Relaxed structures: FeZnSn2O6

In FeZnSn2O6, every Sn atom was replaced by Ti, Ge, Zr or Pb. Each began in the structure of FeZnSn2O6, and the atoms and the lattice relaxed within its symmetry.

FeZnTi2O6 (R3), spin-polarized, relaxed in PBEsol (GPAW):
{"group": "R3", "cell": {"a": 5.069, "c": 13.768}, "sites": [["Fe", "3a", 0, 0, 0.2794], ["O", "9b", 0.0173, 0.6463, 0.053], ["O", "9b", 0.0308, 0.3516, 0.5464], ["Ti", "3a", 0, 0, 0.4868], ["Ti", "3a", 0, 0, 0.7816], ["Zn", "3a", 0, 0, 0.9945]]}

FeZnGe2O6 (R3), spin-polarized, relaxed in PBEsol (GPAW):
{"group": "R3", "cell": {"a": 4.997, "c": 13.933}, "sites": [["Fe", "3a", 0, 0, 0.2721], ["Ge", "3a", 0, 0, 0.4787], ["Ge", "3a", 0, 0, 0.7899], ["O", "9b", 0.0173, 0.6405, 0.0563], ["O", "9b", 0.0416, 0.3501, 0.5433], ["Zn", "3a", 0, 0, 0.0009]]}

FeZnZr2O6 (R3), spin-polarized, relaxed in PBEsol (GPAW):
{"group": "R3", "cell": {"a": 5.364, "c": 13.834}, "sites": [["Fe", "3a", 0, 0, 0.28], ["O", "9b", 0.0053, 0.6983, 0.3839], ["O", "9b", 0.0316, 0.3616, 0.5484], ["Zn", "3a", 0, 0, 0.996], ["Zr", "3a", 0, 0, 0.489], ["Zr", "3a", 0, 0, 0.7789]]}

FeZnPb2O6 (R3), spin-polarized, relaxed in PBEsol (GPAW):
{"group": "R3", "cell": {"a": 5.455, "c": 14.425}, "sites": [["Fe", "3a", 0, 0, 0.7178], ["O", "9b", 0.0196, 0.7237, 0.6215], ["O", "9b", 0.0385, 0.3451, 0.7785], ["Pb", "3a", 0, 0, 0.2292], ["Pb", "3a", 0, 0, 0.5037], ["Zn", "3a", 0, 0, 0.009]]}

FeZnPb2O6 (R3), held on the lattice of FeZnSn2O6, spin-polarized, relaxed in r2SCAN (VASP):
{"group": "R3", "cell": {"a": 5.326, "c": 14.129}, "sites": [["Fe", "3a", 0, 0, 0.286], ["O", "9b", 0.0024, 0.7099, 0.373], ["O", "9b", 0.1039, 0.3338, 0.8836], ["Pb", "3a", 0, 0, 0.5196], ["Pb", "3a", 0, 0, 0.773], ["Zn", "3a", 0, 0, 0.9922]]}

FeZnPb2O6 (R3), held on the lattice of FeZnSn2O6, spin-polarized, relaxed in PBEsol (GPAW) (doubtful):
{"group": "R3", "cell": {"a": 5.32, "c": 14.063}, "sites": [["Fe", "3a", 0, 0, 0.7109], ["O", "9b", 0.0093, 0.4017, 0.445], ["O", "9b", 0.0197, 0.7332, 0.626], ["Pb", "3a", 0, 0, 0.2328], ["Pb", "3a", 0, 0, 0.4908], ["Zn", "3a", 0, 0, 0.0119]]}
